Relaxed point defects in Ti3AlC4 (Pm-3m)

Each is one defect in a periodic cell, named by the atoms that it adds and removes. Nearby atoms may have rearranged, and its site needn't be the most stable one. Unless it was free, the lattice is the bulk crystal's, which may come from another functional.

One interstitial Mn atom (Al8C32MnTi24), relaxed in r2SCAN with the lattice free:
65
Lattice="8.7162 -0.0106 0.0106 -0.0106 8.7162 0.0106 8.7162 8.7162 8.7374" pbc="T T T"
C 4.346 2.169 0.013
C 2.171 4.343 0.013
C 8.707 6.53 0.029
C 6.533 8.704 0.029
Ti 8.561 2.43 1.926
Ti 2.433 8.559 1.926
Ti 4.359 2.192 2.164
C 6.49 2.198 2.158
C 4.346 4.343 2.187
Ti 2.195 4.357 2.164
Ti 6.466 4.374 2.173
C 8.694 4.394 2.196
C 2.2 6.487 2.158
Ti 4.377 6.464 2.173
C 6.527 6.524 2.185
Ti 8.72 6.481 2.171
C 4.396 8.691 2.196
Ti 6.484 8.717 2.171
C 10.85 10.847 2.235
C 8.753 8.751 2.289
Mn 9.734 9.731 3.351
C 10.796 8.751 4.332
C 8.753 10.793 4.332
Al 4.416 4.413 4.392
Al 8.683 4.446 4.402
C 10.889 4.394 4.392
Ti 6.503 6.501 4.367
C 8.716 6.49 4.37
Ti 10.915 6.481 4.366
C 13.057 6.53 4.378
Al 4.448 8.681 4.402
C 6.492 8.713 4.37
C 4.396 10.886 4.392
Ti 6.484 10.912 4.366
C 6.533 13.054 4.378
Ti 11.149 11.147 4.535
Al 8.424 8.421 4.662
C 8.716 8.713 6.593
Ti 10.915 8.717 6.602
C 13.057 8.704 6.552
Ti 15.219 8.705 6.593
Ti 8.72 10.912 6.602
C 10.917 10.914 6.606
Ti 13.093 10.899 6.629
C 15.243 10.887 6.569
C 8.707 13.054 6.552
Ti 10.902 13.09 6.629
C 13.074 13.072 6.568
Ti 15.235 13.058 6.577
Ti 8.707 15.217 6.593
C 10.889 15.24 6.569
Ti 13.06 15.233 6.577
C 15.233 15.231 6.579
Al 8.683 8.681 8.637
C 10.889 8.691 8.689
Al 13.132 8.68 8.68
C 8.694 10.886 8.689
Ti 10.911 10.908 8.737
Ti 15.183 10.899 8.719
Al 8.683 13.129 8.68
Al 13.087 13.085 8.725
C 15.244 13.072 8.738
Ti 10.902 15.18 8.719
C 13.074 15.241 8.738
Ti 15.235 15.233 8.752
